Relaxed structures from a DFT study of these cases:
- N in place of one Mo atom in the top plane of the Mo(111) surface
- N in place of one Mo atom 0.7 Å below the Mo(111) surface
- N in place of one Mo atom 2.5 Å below the Mo(111) surface
- N in place of one Mo atom 5.2 Å below the Mo(111) surface

They can include metastable forms, forms that only their symmetry keeps from distorting, and reference structures, such as a clean host or a free molecule. Many lattices were held, and may come from another functional. Learned potentials proposed many of the starting structures, and made any amorphous part.

A slab (35 Mo and 1 N atoms), relaxed in rev-vdW-DF2 with the first 9 atoms held:
36
Lattice="7.7127 0 0 -3.8564 6.6794 0 0 0 23.5" pbc="T T F"
Mo 2.571 0 5.5
Mo -1.286 2.227 5.5
Mo 2.571 4.453 5.5
Mo 5.142 0 6.409
Mo 1.286 2.227 6.409
Mo -2.571 4.453 6.409
Mo 0 0 7.318
Mo 3.856 2.227 7.318
Mo 0 4.453 7.318
Mo 2.574 0.006 8.073
Mo 6.423 2.226 8.083
Mo 2.573 4.449 8.083
Mo 5.141 0.002 9.054
Mo 1.288 2.227 9.054
Mo -2.57 4.455 9.055
Mo 0.004 0.004 9.953
Mo 3.857 2.228 9.986
Mo 0.001 4.458 9.953
Mo -1.288 2.233 10.886
Mo 2.578 4.454 10.886
Mo -1.286 6.678 10.895
Mo 5.128 0.016 11.816
Mo 1.306 2.223 11.816
Mo 5.136 4.443 11.805
Mo 7.674 0.027 12.705
Mo 0.042 4.433 12.705
Mo 3.88 2.268 12.805
Mo -1.239 2.279 13.611
Mo 2.593 4.519 13.611
Mo -1.367 6.538 13.592
Mo 5.029 0.135 14.446
Mo 1.459 2.196 14.446
Mo -2.562 4.469 14.432
N 3.362 1.37 14.674
Mo 7.607 0.027 15.137
Mo 0.077 4.375 15.137

A slab (35 Mo and 1 N atoms), relaxed in rev-vdW-DF2 with the first 9 atoms held:
36
Lattice="7.7127 0 0 -3.8564 6.6794 0 0 0 23.5" pbc="T T F"
Mo 2.571 0 5.5
Mo -1.286 2.227 5.5
Mo 2.571 4.453 5.5
Mo 5.142 0 6.409
Mo 1.286 2.227 6.409
Mo -2.571 4.453 6.409
Mo 0 0 7.318
Mo 3.856 2.227 7.318
Mo 0 4.453 7.318
Mo 2.579 0.003 8.079
Mo 6.425 2.223 8.077
Mo 2.57 4.461 8.079
Mo 1.284 2.225 9.055
Mo 5.141 4.451 9.055
Mo 1.285 6.678 9.092
Mo -0.01 4.436 9.948
Mo 0.028 0.001 9.954
Mo 3.844 2.251 9.954
Mo 2.577 0 10.88
Mo 6.426 2.224 10.885
Mo 2.568 4.458 10.88
Mo 5.142 0 11.774
Mo 1.272 2.229 11.82
Mo -2.562 4.443 11.821
Mo 3.847 2.193 12.673
Mo 0.026 4.498 12.663
Mo 3.832 6.655 12.673
Mo 2.525 0.027 13.688
Mo 6.423 2.22 13.75
Mo 2.617 4.426 13.688
Mo 1.252 2.258 14.445
Mo -2.527 4.44 14.445
Mo 0.085 4.601 15.035
Mo 4.024 1.92 15.092
Mo 3.506 6.672 15.093
N 5.735 1.029 15.357

A slab (35 Mo and 1 N atoms), relaxed in rev-vdW-DF2 with the first 9 atoms held:
36
Lattice="7.7127 0 0 -3.8564 6.6794 0 0 0 23.5" pbc="T T F"
Mo 2.571 0 5.5
Mo -1.286 2.227 5.5
Mo 2.571 4.453 5.5
Mo 5.142 0 6.409
Mo 1.286 2.227 6.409
Mo -2.571 4.453 6.409
Mo 0 0 7.318
Mo 3.856 2.227 7.318
Mo 0 4.453 7.318
Mo 2.569 0.001 8.072
Mo -1.284 2.229 8.076
Mo 2.573 4.452 8.072
Mo 1.29 2.227 9.044
Mo -2.572 4.457 9.044
Mo 5.142 0 9.067
Mo 0.004 4.461 9.944
Mo 7.705 0.004 9.956
Mo 3.863 2.222 9.956
Mo 2.603 0.006 10.9
Mo 6.412 2.199 10.882
Mo 2.56 4.484 10.899
Mo 1.313 2.223 11.781
Mo 5.125 4.474 11.781
Mo 5.142 0 11.93
Mo -0.059 4.35 12.593
Mo 0.051 0.052 12.676
Mo 3.877 2.296 12.676
Mo 2.735 0.042 13.7
Mo 2.526 4.616 13.7
Mo 6.419 2.212 13.755
N 0.79 5.822 13.894
Mo 1.363 2.252 14.393
Mo -2.587 4.532 14.393
Mo 0.038 0.129 15.068
Mo 3.95 2.324 15.068
Mo -0.057 4.354 15.073

A slab (35 Mo and 1 N atoms), relaxed in rev-vdW-DF2 with the first 9 atoms held:
36
Lattice="7.7127 0 0 -3.8564 6.6794 0 0 0 23.5" pbc="T T F"
Mo 2.571 0 5.5
Mo -1.286 2.227 5.5
Mo 2.571 4.453 5.5
Mo 5.142 0 6.409
Mo 1.286 2.227 6.409
Mo -2.571 4.453 6.409
Mo 0 0 7.318
Mo 3.856 2.227 7.318
Mo 0 4.453 7.318
Mo 2.57 0.002 8.074
Mo 6.423 2.228 8.071
Mo 2.571 4.458 8.071
Mo 1.281 2.234 9.069
Mo -2.568 4.452 9.055
Mo 1.284 6.677 9.055
Mo 0.016 0.017 9.951
Mo 3.834 2.221 9.951
Mo -0.004 4.459 9.975
Mo 6.42 2.23 10.857
Mo 2.571 4.461 10.857
Mo -1.277 6.665 10.879
Mo 1.246 2.295 11.849
Mo 5.141 4.437 11.764
Mo 1.299 6.672 11.764
Mo 3.867 2.198 12.684
Mo -3.837 6.656 12.684
N 0.608 3.4 13.48
Mo -1.198 2.301 13.569
Mo 2.462 4.414 13.569
Mo -1.223 6.571 13.618
Mo 5.188 0.018 14.346
Mo 5.103 4.422 14.346
Mo 1.472 1.904 14.629
Mo -0.029 4.502 14.96
Mo 4.002 2.174 15.16
Mo 3.829 6.527 15.16

A slab (35 Mo and 1 N atoms), relaxed in rev-vdW-DF2 with the first 9 atoms held:
36
Lattice="7.7127 0 0 -3.8564 6.6794 0 0 0 23.5" pbc="T T F"
Mo 2.571 0 5.5
Mo -1.286 2.227 5.5
Mo 2.571 4.453 5.5
Mo 5.142 0 6.409
Mo 1.286 2.227 6.409
Mo -2.571 4.453 6.409
Mo 0 0 7.318
Mo 3.856 2.227 7.318
Mo 0 4.453 7.318
Mo -1.28 2.236 8.062
Mo 2.566 4.459 8.084
Mo -1.278 6.678 8.084
Mo 1.265 6.644 9.027
Mo 1.286 2.238 9.053
Mo -2.561 4.459 9.053
Mo 3.836 2.259 9.964
Mo -3.818 6.678 9.964
Mo 0.019 4.486 10.058
Mo 6.337 2.071 10.746
Mo 2.599 0.078 10.921
Mo 2.625 4.516 10.92
Mo 5.163 0.036 11.838
Mo 1.272 2.353 11.846
Mo -2.455 4.504 11.847
N -0.555 3.492 11.893
Mo 0.053 0.074 12.716
Mo 3.893 2.309 12.716
Mo 0.146 4.705 13.326
Mo -1.217 2.345 13.599
Mo 2.582 0.148 13.682
Mo 2.694 4.537 13.682
Mo 5.257 0.2 14.441
Mo 1.368 2.316 14.465
Mo -2.535 4.569 14.465
Mo 0.049 0.124 15.177
Mo 3.939 2.331 15.177

A slab (35 Mo and 1 N atoms), relaxed in rev-vdW-DF2 with the first 9 atoms held:
36
Lattice="7.7127 0 0 -3.8564 6.6794 0 0 0 23.5" pbc="T T F"
Mo 2.571 0 5.5
Mo -1.286 2.227 5.5
Mo 2.571 4.453 5.5
Mo 5.142 0 6.409
Mo 1.286 2.227 6.409
Mo -2.571 4.453 6.409
Mo 0 0 7.318
Mo 3.856 2.227 7.318
Mo 0 4.453 7.318
Mo -1.353 6.562 7.971
Mo -1.241 2.262 8.1
Mo 2.58 4.509 8.1
Mo 5.087 0.158 9.071
Mo 1.45 2.259 9.071
Mo 5.138 4.446 9.059
N 3.346 1.342 9.171
Mo 0.035 0.052 9.936
Mo 0.028 4.509 9.936
Mo 2.67 0.171 10.789
Mo -1.217 2.295 10.835
Mo 2.596 4.547 10.835
Mo 5.225 0.082 11.794
Mo 1.315 2.34 11.794
Mo -2.521 4.538 11.754
Mo 3.914 2.327 12.597
Mo 0.076 0.09 12.669
Mo 0.04 4.564 12.669
Mo 2.633 0.106 13.632
Mo -1.231 2.322 13.649
Mo 2.626 4.548 13.649
Mo 5.21 0.094 14.388
Mo 1.333 2.332 14.388
Mo -2.511 4.556 14.374
Mo 3.918 2.334 15.043
Mo 0.07 0.097 15.12
Mo 0.049 4.561 15.12

A slab (35 Mo and 1 N atoms), relaxed in rev-vdW-DF2 with the first 9 atoms held:
36
Lattice="7.7127 0 0 -3.8564 6.6794 0 0 0 23.5" pbc="T T F"
Mo 2.571 0 5.5
Mo -1.286 2.227 5.5
Mo 2.571 4.453 5.5
Mo 5.142 0 6.409
Mo 1.286 2.227 6.409
Mo -2.571 4.453 6.409
Mo 0 0 7.318
Mo 3.856 2.227 7.318
Mo 0 4.453 7.318
Mo 6.415 2.226 8.086
Mo 2.575 4.464 8.052
Mo -1.281 6.669 8.052
Mo 5.12 4.459 9.037
Mo 1.264 6.673 9.037
Mo 1.355 2.226 9.07
Mo -0.044 4.455 9.943
Mo 3.813 6.677 9.943
N 2.65 2.227 10.703
Mo 2.565 0.12 10.809
Mo 6.323 2.227 10.831
Mo 2.565 4.333 10.809
Mo 5.103 4.475 11.751
Mo 1.247 6.658 11.751
Mo 0.988 2.227 11.902
Mo 3.767 2.227 12.543
Mo -0.101 4.491 12.677
Mo 3.755 6.642 12.677
Mo 2.459 0.021 13.647
Mo 2.459 4.433 13.647
Mo 6.286 2.227 13.695
Mo 5.035 0.008 14.381
Mo 1.144 2.227 14.443
Mo 5.035 4.445 14.381
Mo 3.748 2.227 15.063
Mo -0.119 4.498 15.134
Mo 3.737 6.635 15.134
